Relaxed point defects in Sr4Ba6V6O25 (P3)

Each is one defect in a periodic cell, named by the atoms that it adds and removes. Nearby atoms may have rearranged, and its site needn't be the most stable one. Unless it was free, the lattice is the bulk crystal's, which may come from another functional.

One interstitial O atom (Ba12O51Sr8V12), relaxed in r2SCAN with the lattice free:
83
Lattice="5.087 -8.8499 -0.085 10.2568 0.0479 -0.0434 15.2801 -8.6949 15.0101" pbc="T T T"
Sr 4.988 -3.062 0.199
O 11.14 -2.915 0.45
O 12.582 -8.402 0.636
O 6.775 -6.676 0.706
O 9.895 -7.631 1.296
O 8.745 -4.735 1.42
O 11.971 -5.346 1.514
V 11.26 -8.569 1.713
V 11.95 -3.653 1.747
V 7.287 -5.519 1.85
Ba 7.474 -8.998 1.858
Ba 8.889 -1.987 1.871
O 5.78 -1.377 1.936
Ba 14.298 -6.788 1.975
O 3.254 -3.016 2.007
O 6.002 -4.413 2.084
O 15.398 -9.004 3.06
O 10.975 -3.413 3.132
O 11.827 -7.917 3.192
O 7.631 -6.418 3.263
Sr 10.196 -5.898 3.498
Sr 5.037 -2.882 3.881
O 12.677 -11.169 4.113
O 8.503 -9.691 4.157
O 14.576 -5.544 4.319
Ba 16.339 -10.861 5.198
O 9.213 -4.353 5.364
V 13.065 -12.047 5.516
Ba 12.57 -8.642 5.53
O 9.451 -7.389 5.519
O 12.021 -5.844 5.496
V 19.259 -8.988 5.6
Ba 16.772 -6.527 5.592
V 13.579 -5.134 5.647
O 13.54 -3.422 5.736
O 10.354 -9.977 6.126
O 6.523 -3.973 6.083
O 13.632 -10.851 6.599
O 17.874 -9.114 6.607
O 14.401 -5.706 7.017
Sr 10.277 -5.655 7.269
Sr 20.256 -11.889 7.628
O 16.174 -11.804 7.89
O 12.589 -8.369 8.193
O 16.986 -6.612 8.222
O 24.063 -13.532 8.848
O 20.149 -7.539 8.785
V 16.986 -12.446 9.24
V 21.513 -8.483 9.217
O 11.949 -5.298 9.154
Ba 13.841 -10.93 9.293
O 21.083 -10.135 9.342
Ba 17.875 -8.907 9.322
O 18.536 -11.721 9.423
V 17.506 -5.454 9.363
O 21.351 -13.155 9.515
Ba 14.235 -6.716 9.645
O 15.991 -12.158 10.594
O 15.432 -9.055 10.555
O 22.063 -7.844 10.698
O 17.837 -6.365 10.763
Sr 25.504 -14.643 10.974
Sr 20.343 -11.606 11.365
O 22.927 -11.038 11.632
O 19.57 -14.105 11.728
O 18.678 -9.584 11.694
O 15.073 -8.395 11.846
O 24.503 -13.093 12.807
Ba 16.271 -10.763 12.834
O 27.286 -14.52 12.875
O 24.738 -16.123 12.953
V 23.263 -11.937 13.044
Ba 21.75 -15.365 13.064
V 18.595 -13.879 13.111
Ba 22.884 -8.497 13.082
V 19.224 -8.926 13.174
O 18.566 -12.187 13.362
O 21.788 -12.705 13.473
O 20.594 -9.862 13.604
O 23.8 -10.778 14.171
O 17.886 -9.076 14.227
O 19.424 -14.643 14.384
Sr 25.537 -14.418 14.699
